Relaxed structures from a DFT study of interstitial H in amorphous In-Zn oxide (In:Zn = 2:1)

They can include metastable forms and reference structures, such as a clean host or a free molecule. Learned potentials proposed many of the starting structures, and made any amorphous part.

A periodic cell (HIn48O96Zn24, charge +1), relaxed in HSE06:
169
Lattice="13.0018 0 0 0 13.0018 0 0 0 13.0018" pbc="T T T"
O 6.815 0.005 0.073
O 3.914 4.044 0.121
O 6.748 5.207 0.136
In 8.805 4.783 0.305
O 4.667 7.367 0.382
Zn 2.614 2.769 0.707
Zn 12.566 3.923 0.673
O 7.776 2.927 0.924
In 5.663 3.357 1.073
O 2.237 6.212 1.08
O 4.253 1.652 1.299
Zn 0.335 6.712 1.252
O 9.799 12.127 1.315
In 2.972 8.255 1.421
Zn 5.976 6.33 1.478
O 10.952 3.162 1.562
Zn 10.135 10.219 1.572
O 12.168 10.539 1.648
In 10.79 1.134 1.74
O 0.092 0.781 1.786
In 7.801 12.363 1.844
O 4.752 9.497 1.899
Zn 4.542 11.391 2.043
O 12.735 5.18 2.149
O 9.198 5.181 2.33
O 1.035 8.149 2.519
O 7.07 7.473 2.559
O 10.391 8.6 2.586
O 8.764 1.119 2.704
O 2.24 3.124 2.7
O 4.967 4.841 2.686
O 3.069 12.392 2.681
In 2.918 5.214 2.751
Zn 12.551 12.18 2.8
O 6.302 2.574 3.037
In 8.308 3.222 3.033
O 6.081 12.194 3.016
In 3.361 1.378 3.239
In 11.123 4.533 3.249
In 12.337 9.126 3.18
Zn 0.54 2.025 3.257
In 9.031 7.119 3.294
O 3.632 7.357 3.263
In 5.458 8.318 3.534
O 11.343 0.493 3.734
O 8.563 11.277 3.795
Zn 6.12 0.933 3.95
O 0.227 10.902 4.063
In 9.422 0.072 4.411
In 2.166 11.718 4.384
O 1.642 0.851 4.497
O 9.88 3.209 4.459
O 12.656 3.317 4.469
In 5.525 3.828 4.52
In 1.944 7.906 4.479
O 7.477 4.543 4.599
O 2.868 9.799 4.578
O 2.308 5.702 4.739
O 10.438 6.012 4.666
O 4.579 1.807 4.92
H 6.426 6.125 5.05
O 8.782 8.302 4.969
In 6.631 11.384 5.038
O 12.83 8.338 5.076
Zn 9.424 10.074 5.212
O 7.394 0.412 5.321
O 5.868 6.897 5.283
O 5.765 9.433 5.256
In 0.922 4.505 5.617
O 4.599 11.942 5.691
In 11.321 2.343 5.8
In 9.1 4.657 5.948
Zn 11.417 7.14 5.931
O 10.977 10.986 5.944
In 12.957 10.308 6.107
O 9.873 0.924 6.263
In 3.961 10.013 6.315
O 4.991 4.49 6.379
In 7.313 8.208 6.363
O 1.512 11.737 6.448
In 4.066 6.31 6.473
O 2.842 7.975 6.481
O 7.902 10.523 6.476
Zn 4.525 0.65 6.606
In 1.415 0.859 6.597
O 1.716 2.972 6.64
O 0.009 5.991 6.762
O 10.881 3.999 6.998
O 8.005 6.116 7.056
O 12.397 1.029 7.225
In 7.93 1.166 7.21
In 10.885 12.432 7.42
O 8.021 3.272 7.537
O 10.612 7.7 7.587
In 1.236 7.362 7.834
O 0.274 9.19 7.788
O 6.023 0.516 7.924
O 3.041 1.073 7.962
In 6.417 4.885 7.988
O 2.664 5.524 7.991
In 2.853 3.383 8.308
O 5.25 6.869 8.286
O 4.656 10.185 8.265
Zn 8.064 10.8 8.339
O 8.968 12.581 8.323
In 12.056 5.042 8.43
O 7.735 8.611 8.376
In 9.026 6.902 8.789
O 4.981 3.531 8.917
O 11.525 11.159 8.934
In 11.6 8.862 9.043
Zn 5.428 11.861 9.028
Zn 12.499 1.923 9.077
O 0.381 3.647 9.188
In 8.998 3.64 9.545
O 10.32 5.301 9.545
O 2.4 8.062 9.477
In 5.772 1.777 9.62
In 3.657 6.397 9.645
O 12.716 6.829 9.586
In 6.081 8.786 9.586
Zn 3.252 9.796 9.605
O 10.646 2.115 9.713
O 7.62 5.317 9.7
Zn 9.427 0.609 9.871
O 6.912 10.89 9.909
O 7.804 1.873 9.951
O 0.487 0.589 10.141
In 2.619 0.642 10.073
O 2.303 11.374 10.144
In 0.195 11.472 10.071
O 2.764 2.802 10.34
O 10.065 8.054 10.321
O 4.694 0.126 10.372
O 12.906 9.434 10.674
O 4.559 9.143 10.931
Zn 1.049 4.029 11.041
O 4.827 5.527 11.011
In 1.088 7.661 11.116
Zn 4.33 3.643 11.204
O 2.091 5.81 11.156
Zn 6.672 5.982 11.326
In 11.176 6.315 11.313
O 7.029 7.912 11.305
O 8.903 12.88 11.525
Zn 11.028 2.718 11.628
O 9.19 3.417 11.733
Zn 7.443 11.566 11.692
O 5.708 2.257 11.821
O 12.049 4.442 11.82
In 8.895 8.576 12.038
In 7.835 1.748 12.171
O 0.316 11.646 12.246
O 2.559 0.34 12.253
In 2.481 11.157 12.288
Zn 10.393 12.105 12.439
O 10.404 10.06 12.529
In 4.739 0.42 12.625
O 11.319 0.957 12.583
Zn 3.543 5.892 12.597
O 9.55 6.612 12.602
O 12.569 7.484 12.626
In 0.448 0.748 12.659
O 0.949 2.821 12.757
O 1.883 9.195 12.803
In 5.58 9.198 12.782
In 12.524 9.685 12.766
O 7.515 10.052 12.951
O 4.43 11.328 12.998

A periodic cell (HIn48O96Zn24, charge +1), relaxed in r2SCAN:
169
Lattice="13.0018 0 0 0 13.0018 0 0 0 13.0018" pbc="T T T"
O 3.921 4.029 0.107
O 6.83 13 0.07
O 6.751 5.301 0.167
In 8.802 4.829 0.276
O 4.588 7.43 0.282
Zn 2.664 2.697 0.674
Zn 12.604 3.9 0.681
O 7.763 2.961 0.944
O 2.181 6.199 0.981
In 5.672 3.42 1.148
Zn 0.276 6.681 1.229
O 4.354 1.665 1.346
O 9.792 12.161 1.312
Zn 5.789 6.42 1.398
In 2.896 8.254 1.364
O 11.019 3.125 1.601
Zn 10.085 10.264 1.661
O 12.123 10.582 1.712
O 0.067 0.751 1.802
In 10.804 1.09 1.78
O 4.763 9.499 1.912
In 7.775 12.378 1.873
Zn 4.601 11.412 2.027
O 12.901 5.112 2.196
O 9.399 5.226 2.244
O 0.948 8.123 2.487
O 4.914 4.988 2.568
O 10.344 8.609 2.64
O 3.039 12.355 2.566
O 8.765 1.136 2.735
O 2.246 3.064 2.658
In 2.791 5.169 2.695
O 6.907 7.342 2.773
Zn 12.632 12.191 2.913
In 8.41 3.265 3.003
O 3.483 7.288 3.143
O 6.031 12.335 3.05
Zn 0.587 1.994 3.231
O 6.353 2.888 3.25
In 12.299 9.139 3.214
In 3.391 1.331 3.262
In 11.237 4.489 3.273
In 9.152 7.005 3.412
H 6.792 6.697 3.497
In 5.101 8.469 3.715
O 8.534 11.224 3.695
O 11.349 0.478 3.833
Zn 6.128 1.172 4.03
O 0.366 10.855 4.076
In 9.382 0 4.438
O 7.815 4.986 4.381
O 3.109 9.657 4.439
In 2.353 11.632 4.363
O 1.609 0.736 4.473
O 9.915 3.189 4.479
O 12.706 3.257 4.453
In 5.792 4.554 4.47
In 1.892 7.861 4.457
O 10.602 5.987 4.703
O 2.31 5.66 4.761
O 4.494 1.675 4.962
O 8.673 8.241 4.999
In 6.577 11.44 5.034
O 5.558 6.825 5.118
O 12.851 8.332 5.102
Zn 9.343 9.999 5.242
O 7.381 0.469 5.301
O 5.818 9.453 5.422
O 4.488 11.889 5.649
In 11.38 2.198 5.739
In 0.917 4.459 5.656
O 10.988 10.909 5.887
In 9.207 4.622 5.978
Zn 11.48 7.147 5.984
In 12.994 10.31 6.118
O 9.869 0.876 6.284
In 7.103 7.863 6.273
O 5.054 4.438 6.377
In 3.882 9.992 6.403
O 8.064 10.92 6.412
In 3.992 6.257 6.45
O 2.764 7.998 6.486
O 1.706 11.571 6.451
Zn 4.508 0.62 6.594
In 1.468 0.755 6.579
O 1.701 2.894 6.645
O 0.016 5.975 6.787
O 10.983 3.89 6.984
O 8.002 6.035 7.063
O 12.438 0.894 7.226
In 7.931 1.119 7.232
In 10.814 12.335 7.404
O 8.045 3.262 7.489
O 10.604 7.714 7.573
O 0.263 9.216 7.83
O 5.996 0.466 7.919
In 1.208 7.368 7.861
O 3.034 1.021 8.004
In 6.399 4.821 8.004
O 2.655 5.5 7.994
O 5.259 6.887 8.242
O 7.681 8.636 8.194
In 2.793 3.343 8.343
O 4.635 10.196 8.319
Zn 8.012 10.784 8.275
In 12.076 4.987 8.445
O 8.962 12.581 8.403
In 8.992 6.943 8.761
O 4.949 3.512 8.949
Zn 12.513 1.873 9.038
In 11.567 8.891 9.048
O 11.486 11.141 8.968
Zn 5.436 11.847 9.052
O 0.432 3.596 9.189
In 9.002 3.639 9.53
O 10.31 5.309 9.505
O 2.384 8.076 9.486
In 6.071 8.768 9.51
In 5.774 1.747 9.619
In 3.67 6.419 9.637
O 12.695 6.816 9.6
O 10.684 2.14 9.72
O 7.607 5.315 9.705
Zn 3.223 9.817 9.656
Zn 9.491 0.625 9.891
O 7.822 1.872 9.919
O 6.932 10.857 9.904
In 2.621 0.622 10.106
In 0.165 11.466 10.105
O 0.469 0.59 10.2
O 2.283 11.386 10.195
O 10.023 8.086 10.289
O 4.706 0.095 10.407
O 2.767 2.778 10.393
O 12.87 9.43 10.71
O 4.541 9.088 10.888
O 4.837 5.533 11.012
Zn 1.069 4.001 11.056
O 2.076 5.788 11.107
In 1.072 7.657 11.129
Zn 4.367 3.638 11.189
O 7.036 7.929 11.246
Zn 6.679 6.006 11.323
In 11.166 6.32 11.283
O 8.91 12.891 11.526
Zn 11.046 2.725 11.637
O 9.198 3.428 11.734
Zn 7.465 11.571 11.672
O 5.735 2.261 11.807
O 12.058 4.443 11.833
In 8.884 8.618 12.022
In 7.848 1.758 12.175
O 2.577 0.372 12.319
O 0.294 11.651 12.292
In 2.456 11.196 12.359
Zn 10.394 12.108 12.447
In 4.772 0.431 12.64
O 11.298 0.969 12.579
Zn 3.502 5.863 12.555
O 9.537 6.648 12.559
O 12.532 7.479 12.636
O 10.384 10.078 12.577
In 0.422 0.758 12.658
In 5.547 9.258 12.726
O 0.973 2.817 12.764
O 1.834 9.216 12.794
In 12.495 9.689 12.823
O 7.5 10.068 12.959
O 4.455 11.302 12.977

A periodic cell (HIn48O96Zn24, charge +1), relaxed in HSE06:
169
Lattice="13.0018 0 0 0 13.0018 0 0 0 13.0018" pbc="T T T"
O 4.424 11.315 0
O 3.926 4.02 0.131
O 6.751 5.307 0.146
O 6.814 13 0.08
In 8.782 4.846 0.27
O 4.585 7.449 0.278
Zn 2.645 2.711 0.703
Zn 12.59 3.891 0.685
O 7.72 2.969 0.949
O 2.198 6.192 1.015
In 5.652 3.41 1.187
Zn 0.291 6.687 1.237
O 9.764 12.151 1.315
O 4.343 1.655 1.366
Zn 5.795 6.421 1.372
In 2.896 8.249 1.374
O 11.026 3.101 1.633
Zn 10.102 10.252 1.639
O 12.136 10.556 1.685
O 0.089 0.749 1.793
In 10.816 1.076 1.77
O 4.752 9.503 1.922
In 7.77 12.431 1.888
Zn 4.582 11.419 2.061
O 12.86 5.121 2.181
O 9.396 5.221 2.233
O 0.973 8.121 2.498
O 4.923 4.998 2.579
O 10.375 8.61 2.65
O 3.035 12.351 2.639
O 8.772 1.161 2.722
O 2.241 3.074 2.679
In 2.81 5.173 2.716
O 6.914 7.342 2.753
Zn 12.641 12.172 2.883
In 8.417 3.279 2.994
O 6.038 12.347 3.053
O 3.498 7.306 3.157
In 12.329 9.138 3.202
In 3.36 1.329 3.28
Zn 0.56 1.985 3.259
O 6.371 2.917 3.284
In 11.236 4.48 3.276
In 9.196 7.008 3.404
H 6.851 6.671 3.453
In 5.141 8.441 3.688
O 8.529 11.263 3.705
O 11.339 0.437 3.772
Zn 6.119 1.194 4.052
O 0.36 10.845 4.071
In 9.392 0.029 4.417
O 7.831 5.034 4.364
In 2.328 11.636 4.42
O 1.595 0.756 4.495
O 9.899 3.208 4.49
O 12.688 3.264 4.494
In 5.823 4.603 4.468
In 1.911 7.864 4.47
O 3.083 9.669 4.487
O 2.293 5.663 4.743
O 10.614 5.985 4.693
O 4.474 1.641 4.962
O 8.695 8.246 4.973
In 6.589 11.459 5.021
O 5.574 6.84 5.137
O 12.867 8.329 5.088
Zn 9.333 10.027 5.226
O 7.393 0.481 5.296
O 5.854 9.45 5.362
In 0.934 4.462 5.661
O 4.507 11.86 5.681
In 11.348 2.266 5.802
O 10.991 10.909 5.908
In 9.198 4.653 5.968
Zn 11.508 7.137 5.984
In 12.981 10.302 6.114
In 7.146 7.862 6.246
O 9.883 0.88 6.257
O 5.082 4.455 6.36
In 3.971 9.94 6.377
O 8.044 10.916 6.405
In 4.031 6.262 6.487
O 2.792 7.969 6.492
O 1.608 11.634 6.456
Zn 4.499 0.6 6.607
In 1.43 0.785 6.589
O 1.699 2.912 6.67
O 0.038 5.961 6.804
O 10.943 3.944 7.006
O 8.003 6.033 7.066
O 12.412 0.946 7.238
In 7.937 1.121 7.211
In 10.834 12.353 7.393
O 8.049 3.246 7.49
O 10.617 7.676 7.585
O 0.261 9.174 7.8
O 6.012 0.467 7.921
In 1.232 7.357 7.859
O 3.014 1.017 7.999
In 6.411 4.796 7.998
O 2.675 5.483 7.998
O 7.678 8.618 8.165
In 2.826 3.33 8.337
O 5.25 6.861 8.271
O 4.643 10.172 8.304
Zn 8.025 10.798 8.262
O 8.987 12.607 8.378
In 12.061 5.014 8.46
In 8.988 6.941 8.769
O 4.96 3.482 8.921
O 11.527 11.136 8.929
In 11.584 8.873 9.035
Zn 5.434 11.838 9.048
Zn 12.5 1.886 9.07
O 0.388 3.616 9.206
In 9.002 3.638 9.541
O 10.302 5.314 9.529
O 2.393 8.055 9.494
In 6.09 8.771 9.501
In 5.773 1.732 9.616
In 3.661 6.394 9.644
O 12.698 6.817 9.611
Zn 3.235 9.801 9.646
O 10.661 2.146 9.737
O 7.606 5.279 9.682
Zn 9.45 0.638 9.896
O 7.804 1.891 9.947
O 6.945 10.863 9.878
In 2.617 0.618 10.101
In 0.173 11.465 10.096
O 0.476 0.579 10.191
O 2.282 11.37 10.191
O 10.04 8.086 10.276
O 4.694 0.09 10.396
O 2.764 2.774 10.371
O 12.877 9.43 10.697
O 4.582 9.128 10.883
O 4.816 5.505 11.013
Zn 1.052 4.008 11.055
O 2.071 5.799 11.127
In 1.067 7.658 11.124
O 7.093 7.876 11.137
Zn 4.35 3.615 11.21
Zn 6.663 5.988 11.291
In 11.168 6.32 11.292
O 8.888 12.904 11.536
Zn 11.02 2.727 11.652
Zn 7.46 11.566 11.669
O 5.707 2.232 11.798
O 9.175 3.426 11.76
O 12.038 4.446 11.849
In 8.875 8.597 11.986
In 7.813 1.769 12.182
O 2.571 0.359 12.306
In 2.446 11.189 12.34
O 0.295 11.646 12.274
Zn 10.366 12.11 12.455
In 4.755 0.43 12.647
O 11.305 0.96 12.589
Zn 3.499 5.855 12.567
O 9.544 6.652 12.559
O 12.543 7.487 12.631
O 10.369 10.067 12.566
In 0.425 0.751 12.66
In 5.501 9.296 12.742
O 0.966 2.807 12.76
O 1.851 9.215 12.796
In 12.483 9.688 12.794
O 7.468 10.014 12.891

A periodic cell (HIn48O96Zn24, charge +1), relaxed in r2SCAN:
169
Lattice="13.0018 0 0 0 13.0018 0 0 0 13.0018" pbc="T T T"
O 4.459 11.325 0.011
O 3.953 4.036 0.131
O 6.796 5.229 0.096
O 6.837 12.99 0.06
In 8.85 4.774 0.259
O 4.63 7.423 0.317
Zn 2.688 2.71 0.694
Zn 12.589 3.878 0.66
O 7.779 2.909 0.931
O 2.225 6.209 1.025
In 5.705 3.448 1.183
Zn 0.318 6.676 1.238
Zn 6.018 6.474 1.326
O 4.395 1.681 1.356
In 2.92 8.261 1.418
O 9.767 12.132 1.356
O 10.971 3.13 1.559
Zn 10.042 10.205 1.679
O 12.087 10.518 1.707
O 0.025 0.748 1.812
In 10.768 1.105 1.781
O 4.723 9.522 1.92
In 7.743 12.392 1.891
O 12.877 5.097 2.145
Zn 4.558 11.422 2.084
O 9.375 5.196 2.233
O 4.998 5.087 2.543
O 0.922 8.114 2.51
O 2.994 12.398 2.546
O 7.046 7.483 2.578
O 2.302 3.082 2.667
In 2.885 5.192 2.726
O 8.74 1.122 2.761
Zn 12.501 12.165 2.843
O 10.206 8.684 2.875
In 8.451 3.268 2.983
O 5.994 12.425 3.047
Zn 0.633 2.02 3.184
In 11.233 4.526 3.247
O 3.523 7.331 3.217
In 12.238 9.089 3.244
In 3.44 1.334 3.282
O 6.397 2.998 3.29
In 8.901 6.924 3.489
In 5.36 8.282 3.544
O 8.461 11.236 3.791
O 11.318 0.489 3.857
Zn 6.181 1.303 4.107
O 0.157 10.897 4.101
In 2.139 11.686 4.281
O 9.981 3.121 4.432
O 12.733 3.27 4.399
In 5.944 4.827 4.422
O 7.972 4.994 4.438
In 9.36 0.007 4.47
O 1.602 0.785 4.479
In 1.886 7.868 4.475
O 2.813 9.757 4.466
O 10.602 5.974 4.706
O 2.326 5.661 4.768
O 4.508 1.716 4.983
In 6.459 11.511 5.008
O 12.832 8.326 5.136
O 5.668 6.942 5.244
O 8.63 8.098 5.228
O 5.574 9.573 5.171
Zn 9.294 9.93 5.173
O 7.38 0.457 5.362
In 0.919 4.455 5.64
In 11.464 2.105 5.654
O 4.431 11.969 5.681
In 9.355 4.471 5.979
Zn 11.468 7.129 5.989
O 10.875 10.868 5.951
In 12.927 10.293 6.131
O 9.872 0.895 6.316
O 5.144 4.511 6.306
H 8.556 6.772 6.302
In 6.91 8.424 6.341
In 3.721 10.087 6.331
O 7.753 10.555 6.425
O 1.631 11.592 6.441
In 4.025 6.299 6.452
O 2.768 8.002 6.496
Zn 4.499 0.673 6.614
In 1.492 0.752 6.591
O 1.679 2.891 6.655
O 0.031 5.973 6.794
O 11.117 3.787 6.971
O 8.321 6.079 6.985
O 12.457 0.863 7.22
In 7.93 1.156 7.284
In 10.843 12.347 7.422
O 8.076 3.316 7.454
O 10.649 7.739 7.603
O 5.993 0.464 7.918
In 1.217 7.379 7.862
O 0.296 9.246 7.859
O 3.032 1.04 8.034
In 6.377 4.828 7.975
O 2.672 5.49 7.98
O 4.622 10.165 8.242
O 5.275 6.869 8.277
O 7.675 8.585 8.3
Zn 7.997 10.776 8.296
O 8.937 12.509 8.347
In 2.764 3.34 8.362
In 12.126 4.964 8.446
In 9.05 6.966 8.811
O 4.948 3.501 8.897
Zn 12.52 1.862 9.021
O 11.486 11.16 9.005
Zn 5.394 11.823 9.02
In 11.598 8.905 9.073
O 0.468 3.57 9.209
In 9.028 3.622 9.501
O 10.346 5.284 9.488
O 2.41 8.055 9.499
In 5.746 1.736 9.61
O 7.638 5.331 9.599
In 3.665 6.371 9.639
O 12.732 6.797 9.617
In 6.056 8.757 9.593
Zn 3.236 9.806 9.617
O 10.681 2.08 9.692
O 7.829 1.842 9.807
Zn 9.48 0.565 9.856
O 6.893 10.857 9.905
In 2.624 0.619 10.13
In 0.183 11.466 10.12
O 0.472 0.592 10.214
O 2.296 11.373 10.192
O 10.066 8.088 10.327
O 4.702 0.072 10.403
O 2.795 2.779 10.419
O 12.897 9.425 10.726
O 4.536 9.159 10.934
O 4.864 5.512 11.007
Zn 1.096 3.981 11.083
O 2.106 5.773 11.147
Zn 4.381 3.633 11.222
In 1.111 7.652 11.152
Zn 6.713 5.966 11.274
In 11.213 6.298 11.28
O 7.06 7.882 11.259
O 8.902 12.866 11.502
Zn 11.043 2.67 11.612
O 9.189 3.383 11.685
Zn 7.436 11.556 11.668
O 5.755 2.241 11.764
O 12.058 4.389 11.805
In 7.843 1.732 12.147
In 8.884 8.577 12.057
O 2.581 0.363 12.329
O 0.317 11.635 12.31
In 2.482 11.173 12.354
O 9.564 6.595 12.533
Zn 10.354 12.077 12.479
O 11.285 0.931 12.586
Zn 3.559 5.882 12.591
O 12.554 7.459 12.638
O 10.371 10.044 12.611
In 4.775 0.433 12.653
In 0.424 0.739 12.674
O 0.988 2.795 12.79
O 1.852 9.197 12.817
In 5.532 9.284 12.797
In 12.503 9.672 12.828
O 7.5 10.059 12.948

A periodic cell (HIn48O96Zn24, charge +1), relaxed in HSE06:
169
Lattice="13.0018 0 0 0 13.0018 0 0 0 13.0018" pbc="T T T"
O 4.4 11.339 0.024
O 6.815 5.27 0.07
O 6.816 12.95 0.057
O 3.963 4.022 0.152
In 8.838 4.779 0.253
O 4.629 7.448 0.329
Zn 2.671 2.718 0.715
Zn 12.576 3.875 0.673
O 7.718 2.912 0.928
O 2.237 6.199 1.064
In 5.681 3.445 1.225
Zn 6.032 6.489 1.311
Zn 0.325 6.682 1.257
O 4.388 1.666 1.372
In 2.895 8.248 1.443
O 9.736 12.153 1.356
O 10.967 3.127 1.588
Zn 10.05 10.224 1.684
O 12.094 10.505 1.681
O 0.036 0.752 1.804
In 10.784 1.11 1.778
O 4.683 9.546 1.942
In 7.737 12.496 1.911
O 12.835 5.109 2.142
Zn 4.535 11.451 2.122
O 9.352 5.183 2.231
O 0.935 8.115 2.529
O 4.991 5.102 2.553
O 7.041 7.472 2.604
O 2.97 12.394 2.613
O 2.294 3.082 2.68
O 8.752 1.174 2.754
In 2.885 5.191 2.754
Zn 12.51 12.159 2.827
O 10.234 8.691 2.864
In 8.451 3.298 2.981
O 5.991 12.448 3.045
Zn 0.606 2.015 3.217
O 3.524 7.355 3.241
In 12.255 9.096 3.234
In 3.407 1.333 3.296
O 6.411 3.047 3.317
In 11.223 4.529 3.26
In 8.925 6.936 3.489
In 5.357 8.283 3.529
O 8.475 11.29 3.749
O 11.31 0.483 3.814
Zn 6.165 1.365 4.149
O 0.158 10.89 4.088
In 2.117 11.697 4.346
In 9.368 0.04 4.445
O 12.711 3.277 4.438
In 5.967 4.902 4.412
O 1.59 0.804 4.503
O 9.959 3.147 4.451
O 7.981 5.045 4.451
In 1.882 7.855 4.503
O 2.759 9.764 4.555
O 2.271 5.665 4.734
O 10.607 5.977 4.704
O 4.477 1.695 4.986
In 6.455 11.548 4.982
O 12.825 8.323 5.123
O 5.599 9.596 5.12
Zn 9.317 9.983 5.122
O 8.697 8.135 5.193
O 7.386 0.479 5.338
O 5.683 6.983 5.259
In 11.424 2.162 5.702
In 0.915 4.464 5.654
O 4.434 11.948 5.705
In 9.335 4.507 5.989
Zn 11.456 7.14 6.015
O 10.902 10.868 5.956
In 12.932 10.275 6.125
In 6.977 8.462 6.248
O 9.88 0.879 6.289
O 5.165 4.545 6.279
In 3.787 10.046 6.326
H 8.624 6.788 6.415
O 7.766 10.613 6.351
In 4.094 6.331 6.527
O 2.794 7.965 6.509
O 1.536 11.654 6.454
Zn 4.471 0.659 6.629
In 1.446 0.787 6.605
O 1.672 2.915 6.679
O 0.039 5.963 6.817
O 11.063 3.819 7.008
O 8.355 6.089 7.057
O 12.424 0.915 7.23
In 7.936 1.135 7.256
O 8.074 3.266 7.422
In 10.869 12.351 7.403
O 10.63 7.677 7.66
O 0.31 9.19 7.824
O 6.004 0.46 7.908
In 1.25 7.345 7.882
O 2.998 1.034 8.031
In 6.377 4.735 7.958
O 2.706 5.49 8.011
O 7.698 8.645 8.18
O 4.617 10.149 8.24
Zn 8.021 10.778 8.234
O 5.288 6.839 8.322
O 8.968 12.517 8.323
In 2.758 3.344 8.374
In 12.081 5.006 8.462
O 4.929 3.442 8.859
In 8.964 6.994 8.946
Zn 12.511 1.88 9.046
In 11.633 8.871 9.047
O 11.544 11.147 8.953
Zn 5.404 11.815 9.002
O 0.422 3.603 9.22
In 9.044 3.588 9.494
O 10.319 5.29 9.543
O 2.425 8.048 9.523
In 6.127 8.742 9.531
In 5.747 1.713 9.602
O 7.605 5.15 9.563
O 12.768 6.785 9.627
O 10.662 2.07 9.712
In 3.68 6.379 9.674
Zn 3.287 9.784 9.663
O 7.815 1.832 9.831
O 6.909 10.853 9.845
Zn 9.444 0.557 9.861
In 2.622 0.614 10.126
In 0.202 11.458 10.104
O 0.484 0.577 10.2
O 2.308 11.347 10.223
O 4.688 0.063 10.39
O 2.777 2.774 10.41
O 10.19 8.082 10.361
O 7.455 7.63 10.739
O 12.914 9.43 10.721
O 4.648 9.069 10.907
O 4.855 5.484 11.022
Zn 1.075 4.002 11.083
Zn 4.359 3.61 11.239
O 2.114 5.792 11.179
Zn 6.722 5.886 11.208
In 1.115 7.661 11.158
In 11.234 6.298 11.296
O 8.876 12.859 11.511
Zn 11.02 2.68 11.626
Zn 7.442 11.512 11.636
O 5.728 2.205 11.749
O 9.167 3.364 11.713
O 12.051 4.394 11.824
In 8.909 8.519 12.004
In 7.809 1.731 12.145
O 2.567 0.364 12.327
O 0.284 11.643 12.296
In 2.418 11.195 12.378
Zn 10.334 12.092 12.492
O 11.285 0.937 12.598
Zn 3.566 5.875 12.618
O 9.604 6.59 12.572
O 12.575 7.476 12.645
O 10.327 10.045 12.62
In 4.759 0.434 12.65
In 0.413 0.749 12.671
O 7.408 9.869 12.732
O 0.978 2.792 12.792
O 1.89 9.203 12.825
In 5.39 9.367 12.843
In 12.453 9.671 12.794
